Relaxed structures from a DFT study of the aqueous cleavage of the Si-Cl bond of SiH(SiH3)2-Cl (a cluster model of silicon after a halogen's etch) by water (helped by HF); 3 further explicit waters

They can include metastable forms and fragments. Learned potentials proposed many of the starting structures.

The reactants' complex (1 Cl, 1 F, 16 H, 4 O and 3 Si atoms, singlet), relaxed in B3LYP-D4 in a continuum of water:
25
pbc="F F F"
Si -2.875 -0.749 0.466
Si -1.425 1.057 0.084
Si -1.104 1.637 -2.168
Cl -2.42 2.768 0.943
O 0.051 -1.011 -0.828
F 2.443 -0.85 2.65
O 2.483 0.184 -1.224
O 2.737 1.086 1.26
O 0.664 -2.478 1.354
H -4.193 -0.257 0.947
H -2.308 -1.662 1.493
H -3.085 -1.513 -0.79
H -0.183 1.011 0.884
H -2.042 2.728 -2.545
H 0.287 2.112 -2.389
H -1.357 0.469 -3.049
H 2.38 0.897 -1.873
H 1.599 -0.26 -1.187
H -0.286 -1.601 -1.52
H 2.563 -0.01 2.058
H 2.648 0.795 0.302
H 2.004 1.705 1.41
H 0.264 -1.597 -0.052
H -0.133 -2.537 1.904
H 1.287 -1.923 1.871

The products' complex (1 Cl, 1 F, 16 H, 4 O and 3 Si atoms, singlet), relaxed in B3LYP-D4 in a continuum of water:
25
pbc="F F F"
Si -0.944 2.396 2.525
Si 0.922 1.383 1.522
Si 1.469 -0.638 2.6
Cl 2.066 -1.164 -1.382
O -1.714 -0.002 -0.807
F -1.71 0.222 -3.379
O -0.725 -2.31 -0.49
O 0.506 1.11 -0.089
O 0.405 -0.723 -3.946
H -2.094 1.454 2.536
H -0.606 2.758 3.927
H -1.344 3.627 1.792
H 2.089 2.307 1.575
H 2.786 -1.171 2.169
H 0.423 -1.658 2.322
H 1.515 -0.4 4.069
H -1.396 -0.984 -0.654
H -0.911 0.55 -0.513
H -1.791 0.117 -1.801
H -0.7 -2.56 0.449
H 0.211 -2.093 -0.723
H -0.783 -0.206 -3.639
H 1.082 0.458 -0.577
H 0.296 -1.595 -4.36
H 0.947 -0.877 -3.125

An intermediate (1 Cl, 1 F, 16 H, 4 O and 3 Si atoms, singlet), relaxed in B3LYP-D4 in a continuum of water:
25
pbc="F F F"
Si -3.154 -0.952 -2.499
Si -1.199 -0.396 -1.343
Si -0.304 -1.925 0.184
Cl -0.134 -2.049 -3.054
O -0.209 2.193 1.196
F -1.879 0.753 -0.205
O 0.848 0.727 2.979
O 1.853 2.175 -0.278
O 2.964 0.194 1.285
H -4.345 -0.246 -1.94
H -3.419 -2.411 -2.399
H -3.056 -0.584 -3.936
H -0.269 0.57 -1.967
H -0.623 -1.55 1.594
H 1.178 -1.99 0.075
H -0.857 -3.285 -0.044
H 0.137 1.592 1.971
H 1.63 1.829 -1.158
H -0.913 1.679 0.714
H 0.337 -0.083 3.138
H 1.644 0.438 2.47
H 0.602 2.25 0.545
H 2.347 1.448 0.174
H 3.872 0.316 1.605
H 2.95 -0.694 0.891

An intermediate (1 Cl, 1 F, 16 H, 4 O and 3 Si atoms, singlet), relaxed in B3LYP-D4 in a continuum of water:
25
pbc="F F F"
Si -0.83 1.626 1.37
Si -1.928 0.453 -0.332
Si -1.808 1.224 -2.537
Cl -3.75 2.074 -0.041
O -0.588 -0.919 -0.591
F 2.28 -2.289 2.168
O 1.831 0.021 -1.246
O 3.083 -0.25 1.165
O -0.328 -2.542 1.421
H -0.623 3.037 0.95
H 0.505 1.048 1.694
H -1.641 1.62 2.616
H -2.886 -0.607 0.034
H -1.533 2.684 -2.541
H -0.731 0.554 -3.32
H -3.097 0.983 -3.237
H 1.762 0.945 -1.538
H 2.265 -0.445 -1.98
H 0.322 -0.612 -0.86
H 2.618 -1.418 1.744
H 2.657 -0.128 0.277
H 2.784 0.506 1.697
H -0.476 -1.578 0.175
H 0.608 -2.516 1.722
H -0.498 -3.468 1.189
